Relaxed point defects in FeCo7 (Fm-3m)

Each is one defect in a periodic cell, named by the atoms that it adds and removes. Nearby atoms may have rearranged, and its site needn't be the most stable one. Unless it was free, the lattice is the bulk crystal's, which may come from another functional.

Ga in place of one Fe atom (Co56Fe7Ga, net moment 118.7 μB), relaxed in r2SCAN:
64
Lattice="7.0513 0 -7.0513 -7.0513 -7.0513 0 0 7.0513 -7.0513" pbc="T T T"
Co 0 0 -10.572
Co 1.765 1.765 -10.574
Co 3.526 3.526 -10.577
Co 5.286 5.286 -10.574
Co 0 -1.762 -8.814
Co -1.762 0 -8.814
Co 1.762 0 -8.814
Co 0 1.762 -8.814
Co 3.522 1.765 -8.816
Co 1.765 3.522 -8.816
Co 5.286 3.529 -8.816
Co 3.529 5.286 -8.816
Co 0 -3.52 -7.051
Co -1.762 -1.762 -7.051
Co 1.762 -1.762 -7.051
Co -3.52 0 -7.051
Fe 0 0 -7.051
Co 3.52 0 -7.051
Co -1.762 1.762 -7.051
Co 1.762 1.762 -7.051
Co 5.272 1.779 -7.051
Co 0 3.52 -7.051
Fe 3.526 3.526 -7.051
Co 1.779 5.272 -7.051
Co 0 -5.272 -5.272
Co -1.765 -3.522 -5.286
Co 1.765 -3.522 -5.286
Co -3.522 -1.765 -5.286
Co 0 -1.762 -5.289
Co 3.522 -1.765 -5.286
Co -5.272 0 -5.272
Co -1.762 0 -5.289
Co 1.762 0 -5.289
Co 5.272 0 -5.272
Co -3.522 1.765 -5.286
Co 0 1.762 -5.289
Co 3.522 1.765 -5.286
Co -1.765 3.522 -5.286
Co 1.765 3.522 -5.286
Co 0 5.272 -5.272
Co -1.765 -5.286 -3.522
Co -3.526 -3.526 -3.526
Fe 0 -3.526 -3.526
Co -5.286 -1.765 -3.522
Co -1.765 -1.765 -3.529
Co 1.765 -1.765 -3.529
Fe -3.526 0 -3.526
Co 0 0 -3.531
Fe 3.526 0 -3.526
Co -1.765 1.765 -3.529
Co 1.765 1.765 -3.529
Fe 0 3.526 -3.526
Co -3.522 -5.286 -1.765
Co -5.286 -3.522 -1.765
Co -1.765 -3.529 -1.765
Co -3.529 -1.765 -1.765
Co 0 -1.779 -1.779
Co -1.779 0 -1.779
Co 1.779 0 -1.779
Co 0 1.779 -1.779
Co -5.272 -5.272 0
Fe -3.526 -3.526 0
Co -1.779 -1.779 0
Ga 0 0 0

Ga in place of one Co atom (Co55Fe8Ga, net moment 119.8 μB), relaxed in r2SCAN:
64
Lattice="7.0513 0 -7.0513 -7.0513 -7.0513 0 0 7.0513 -7.0513" pbc="T T T"
Co 3.519 1.763 -12.34
Co 5.269 7.027 -12.336
Fe 0 -3.524 -10.575
Co -1.782 1.759 -10.553
Co 1.782 1.759 -10.553
Co 3.525 3.529 -10.574
Co 1.765 5.294 -10.572
Co 5.283 5.286 -10.574
Co 0 -0.028 -10.549
Co 0 -1.763 -8.814
Co -1.768 -0.003 -8.812
Co 1.768 -0.003 -8.812
Co 0 1.761 -8.81
Co 3.526 1.763 -8.814
Co 1.765 3.53 -8.809
Co 5.283 3.528 -8.817
Co 3.523 5.289 -8.814
Co 1.765 7.047 -8.819
Co 0 -3.497 -7.08
Co -1.768 -1.76 -7.054
Co 1.768 -1.76 -7.054
Co -3.526 -0.003 -7.054
Fe 0 -0.002 -7.053
Co 3.526 -0.003 -7.054
Co -1.762 1.762 -7.052
Co 1.762 1.762 -7.052
Co 5.269 1.767 -7.075
Fe -3.515 3.529 -7.054
Co 0 3.526 -7.052
Fe 3.515 3.529 -7.054
Co 1.765 5.283 -7.056
Co -3.519 -5.289 -5.289
Ga 0 -5.289 -5.289
Co -1.782 -3.502 -5.292
Co 1.782 -3.502 -5.292
Co -3.526 -1.763 -5.289
Co 0 -1.759 -5.291
Co 3.526 -1.763 -5.289
Co -5.269 -0.024 -5.285
Co -1.762 0 -5.29
Co 1.762 0 -5.29
Co 0 1.763 -5.289
Co -1.762 3.526 -5.287
Co 1.762 3.526 -5.287
Co 0 5.285 -5.286
Co -3.525 -3.523 -3.523
Fe 0 -3.498 -3.498
Co -5.283 -1.765 -3.523
Co -1.765 -1.758 -3.521
Fe -3.515 -0.003 -3.523
Co 0 0 -3.525
Fe 3.515 -0.003 -3.523
Co -1.762 1.764 -3.525
Co 1.762 1.764 -3.525
Co -3.526 -5.289 -1.763
Co -5.283 -3.523 -1.765
Co -1.765 -3.521 -1.758
Co -3.523 -1.763 -1.763
Co 0 -1.763 -1.763
Co -1.765 -0.005 -1.768
Co 0 1.765 -1.767
Co -5.269 -5.285 -0.024
Co -1.765 -1.768 -0.005
Fe 0 -0.027 -0.027
